Relaxed structures: Fd-3m ZnGa2O4(111) on P63mc InN(10-10)

2 cells of ZnGa2O4(111) on 3 of InN(10-10), with [1-10] along [0001]; the film is strained by +4.2% and −2.8% in the plane and −0.4% along its normal. The learned potential PET-MAD placed the film on the substrate, for up to three pairs of terminations. DFT then relaxed up to 6 Å on each side of the interface, with the rest of the substrate held and the rest of the film rigid, and the same atoms of each slab alone.

The interface (32 Ga, 48 In, 48 N, 64 O and 16 Zn atoms), relaxed in r2SCAN+rVV10:
208
Lattice="0 5.723 0 -10.6212 0 0 0 0 56" pbc="T T F"
N -8.852 3.538 6.778
N -5.312 3.538 6.778
N -1.771 3.538 6.778
In -8.853 5.551 7.066
In -5.313 5.551 7.066
In -1.772 5.551 7.066
In -7.081 2.881 7.708
In -3.54 2.881 7.708
In 0 2.881 7.708
N -7.083 0.724 7.792
N -3.542 0.724 7.792
N -0.002 0.724 7.792
N -7.081 3.559 9.826
N -3.541 3.559 9.826
N -0.001 3.559 9.826
In -7.082 5.714 9.894
In -3.542 5.714 9.894
In -0.001 5.714 9.894
In -8.851 2.888 10.843
In -5.311 2.888 10.843
In -1.771 2.888 10.843
N -8.852 0.715 10.854
N -5.312 0.715 10.854
N -1.772 0.715 10.854
In -8.851 0.011 12.899
In -5.311 0.011 12.899
In -1.77 0.011 12.899
N -8.851 3.566 12.899
N -5.311 3.566 12.899
N -1.77 3.566 12.899
N -7.081 0.705 13.921
N -3.54 0.705 13.921
N 0 0.705 13.921
In -7.081 2.872 13.921
In -3.54 2.872 13.921
In 0 2.872 13.921
In -7.081 0.011 15.965
In -3.54 0.011 15.965
In 0 0.011 15.965
N -7.081 3.566 15.965
N -3.54 3.566 15.965
N 0 3.566 15.965
N -8.851 0.705 16.987
N -5.311 0.705 16.987
N -1.77 0.705 16.987
In -8.851 2.872 16.987
In -5.311 2.872 16.987
In -1.77 2.872 16.987
In -8.851 0.011 19.031
In -5.311 0.011 19.031
In -1.77 0.011 19.031
N -8.851 3.566 19.031
N -5.311 3.566 19.031
N -1.77 3.566 19.031
N -7.081 0.705 20.053
N -3.54 0.705 20.053
N 0 0.705 20.053
In -7.081 2.872 20.053
In -3.54 2.872 20.053
In 0 2.872 20.053
In -7.081 0.011 22.097
In -3.54 0.011 22.097
In 0 0.011 22.097
N -7.081 3.566 22.097
N -3.54 3.566 22.097
N 0 3.566 22.097
N -8.851 0.705 23.119
N -5.311 0.705 23.119
N -1.77 0.705 23.119
In -8.851 2.872 23.119
In -5.311 2.872 23.119
In -1.77 2.872 23.119
In -1.796 0.004 25.14
In -8.856 5.714 25.132
In -5.267 0.012 25.155
N -8.87 3.545 25.205
N -5.292 3.559 25.196
N -1.791 3.562 25.175
N -7.082 0.704 26.063
N -0.005 0.714 26.085
N -3.517 0.7 26.177
In -7.068 2.852 26.192
In -0.051 2.864 26.213
In -3.527 2.858 26.271
In -6.966 0.005 28.081
In -0.09 0.004 28.085
In -3.518 0.039 28.28
N -7.095 3.575 28.314
N -3.498 3.601 28.324
N -0.135 3.579 28.336
N -8.845 0.744 28.901
N -5.313 0.788 28.991
N -1.71 0.784 29.125
In -8.937 2.881 29.108
In -5.253 2.829 29.261
In -1.887 2.874 29.579
Ga -8.721 0.189 30.623
Zn -1.561 0.129 30.96
O -5.013 2.993 31.471
O -2.451 4.232 31.468
O -10.293 0.098 31.648
O -7.968 4.508 31.58
O -7.904 1.465 31.737
O -2.524 1.635 31.674
O -10.444 2.935 31.712
O -5.195 0.102 31.798
Zn -6.829 3.024 31.9
Ga -4.147 4.433 32.526
Ga -4.205 1.528 32.599
Ga -1.639 2.954 32.719
Ga -6.885 0.126 32.822
Ga -9.686 4.372 32.817
Ga -9.681 1.54 32.871
O -3.439 3.014 33.695
O -8.735 0.087 33.796
O -3.623 0.098 33.896
O -6.011 1.473 33.892
O -0.704 1.648 33.929
O -0.72 4.28 33.89
O -6.081 4.466 33.868
O -8.948 2.974 33.962
Zn -1.767 0.104 34.552
Zn -7.059 2.962 34.625
Ga -5.22 0.095 35.114
Ga -10.606 2.975 35.189
Zn -3.492 2.971 35.697
Zn -8.77 0.105 35.783
O -6.885 0.11 36.381
O -4.515 1.425 36.411
O -9.822 1.652 36.413
O -1.574 2.971 36.381
O -9.826 4.286 36.411
O -4.511 4.513 36.413
O -1.789 0.109 36.505
O -7.099 2.97 36.505
Ga -3.535 0.108 37.541
Ga -6.188 1.54 37.543
Ga -0.881 1.539 37.542
Ga -8.845 2.969 37.541
Ga -6.191 4.4 37.542
Ga -0.878 4.401 37.543
O -5.28 0.107 38.579
O -10.59 2.969 38.579
O -0.184 0.108 38.704
O -2.557 1.426 38.672
O -7.863 1.653 38.673
O -5.494 2.97 38.704
O -7.868 4.288 38.672
O -2.553 4.514 38.673
Zn -8.893 0.109 39.325
Zn -3.583 2.971 39.325
Ga -1.765 0.108 39.936
Ga -7.076 2.97 39.936
Zn -5.256 0.107 40.547
Zn -10.566 2.969 40.547
O -3.344 0.11 41.169
O -0.975 1.425 41.199
O -6.281 1.652 41.2
O -8.655 2.971 41.169
O -6.286 4.286 41.199
O -0.971 4.513 41.2
O -8.87 0.109 41.293
O -3.559 2.97 41.293
Ga -10.615 0.108 42.329
Ga -7.962 1.539 42.33
Ga -2.648 1.54 42.33
Ga -5.305 2.969 42.329
Ga -7.958 4.401 42.33
Ga -2.651 4.4 42.33
O -1.739 0.107 43.367
O -7.05 2.969 43.367
O -7.265 0.108 43.492
O -9.638 1.426 43.459
O -4.323 1.653 43.461
O -1.954 2.97 43.492
O -4.327 4.288 43.459
O -9.634 4.514 43.461
Zn -0.077 2.971 44.118
Zn -5.336 0.109 44.196
Ga -8.836 0.11 44.697
Ga -3.625 2.971 44.762
Zn -1.842 0.11 45.284
Zn -7.053 2.972 45.332
O -10.564 0.11 45.904
O -8.174 1.457 45.96
O -2.79 1.64 45.961
O -5.201 2.97 45.953
O -2.793 4.303 45.959
O -8.173 4.485 45.961
O -5.474 0.108 46.123
O -0.122 2.97 46.218
Ga -9.791 1.489 47.027
Ga -9.793 4.454 47.024
Ga -2.047 2.972 47.085
Ga -7.205 0.109 47.254
Ga -4.672 1.545 47.288
Ga -4.672 4.396 47.289
O -9.038 0.107 48.082
O -3.654 2.972 48.11
O -6.334 1.456 48.218
O -6.337 4.479 48.215
O -3.908 0.11 48.256
O -0.981 1.603 48.389
O -9.182 2.97 48.429
O -0.983 4.338 48.386
Zn -2.143 0.111 48.48
Zn -7.262 2.967 48.583
Ga -0.181 2.972 49.21

The strained slab of Fd-3m ZnGa2O4(111) alone (32 Ga, 64 O and 16 Zn atoms), relaxed in r2SCAN+rVV10:
112
Lattice="0 5.723 0 -10.6212 0 0 0 0 32" pbc="T T F"
Ga -8.676 0.116 6.74
Zn -1.596 0.116 7.372
O -10.296 0.116 7.507
O -7.865 1.486 7.532
Zn -6.711 2.978 7.452
O -7.865 4.469 7.531
O -2.522 1.625 7.728
O -4.948 2.977 7.685
O -2.522 4.329 7.727
O -5.201 0.116 7.816
O -10.443 2.977 7.855
Ga -4.19 1.541 8.658
Ga -1.657 2.977 8.696
Ga -4.19 4.413 8.658
Ga -6.803 0.116 8.853
Ga -9.691 1.601 8.923
Ga -9.691 4.355 8.922
O -8.726 0.116 9.714
O -3.38 2.978 9.818
O -3.657 0.116 9.986
O -6.055 1.449 9.971
O -0.685 1.631 9.981
O -8.911 2.978 10.033
O -0.686 4.324 9.98
O -6.056 4.506 9.973
Zn -1.805 0.116 10.615
Zn -7.008 2.977 10.656
Ga -5.23 0.116 11.184
Ga -0.014 2.978 11.25
Zn -8.77 0.117 11.831
Zn -3.505 2.978 11.756
O -6.894 0.12 12.446
O -1.583 2.981 12.446
O -4.524 1.435 12.476
O -9.831 1.662 12.477
O -9.835 4.296 12.476
O -4.52 4.523 12.477
O -1.798 0.119 12.57
O -7.109 2.98 12.57
Ga -3.544 0.118 13.606
Ga -6.197 1.55 13.608
Ga -0.89 1.549 13.607
Ga -8.854 2.979 13.606
Ga -6.201 4.41 13.607
Ga -0.887 4.411 13.608
O -5.289 0.117 14.644
O -10.6 2.979 14.644
O -2.566 1.436 14.737
O -7.873 1.663 14.738
O -7.877 4.298 14.737
O -2.562 4.524 14.738
O -0.193 0.118 14.769
O -5.503 2.98 14.769
Zn -8.902 0.119 15.39
Zn -3.592 2.981 15.39
Ga -1.774 0.118 16.001
Ga -7.085 2.98 16.001
Zn -5.265 0.118 16.611
Zn -10.576 2.979 16.611
O -3.353 0.12 17.233
O -8.664 2.981 17.233
O -0.984 1.435 17.264
O -6.29 1.662 17.265
O -6.295 4.296 17.264
O -0.98 4.523 17.265
O -8.879 0.119 17.358
O -3.568 2.98 17.358
Ga -0.003 0.118 18.394
Ga -7.971 1.549 18.395
Ga -2.657 1.55 18.395
Ga -5.314 2.979 18.394
Ga -7.968 4.411 18.395
Ga -2.66 4.41 18.395
O -1.748 0.117 19.432
O -7.059 2.979 19.432
O -9.647 1.436 19.524
O -4.332 1.663 19.526
O -4.337 4.298 19.524
O -9.643 4.524 19.526
O -7.274 0.118 19.557
O -1.963 2.98 19.557
Zn -0.086 2.981 20.183
Zn -5.346 0.119 20.261
Ga -8.845 0.12 20.762
Ga -3.634 2.981 20.827
Zn -1.851 0.12 21.349
Zn -7.062 2.982 21.397
O -10.573 0.12 21.969
O -8.183 1.468 22.025
O -2.799 1.65 22.026
O -5.21 2.98 22.018
O -2.802 4.313 22.024
O -8.182 4.495 22.026
O -5.483 0.118 22.188
O -0.131 2.98 22.283
Ga -9.8 1.499 23.092
Ga -2.056 2.982 23.15
Ga -9.803 4.464 23.089
Ga -7.214 0.119 23.319
Ga -4.681 1.555 23.353
Ga -4.681 4.406 23.354
O -9.047 0.117 24.147
O -3.663 2.982 24.175
O -3.917 0.12 24.321
O -6.343 1.466 24.283
O -6.346 4.489 24.28
Zn -2.152 0.121 24.545
O -0.99 1.613 24.454
O -9.191 2.981 24.494
O -0.992 4.348 24.451
Zn -7.271 2.977 24.648
Ga -0.19 2.982 25.275
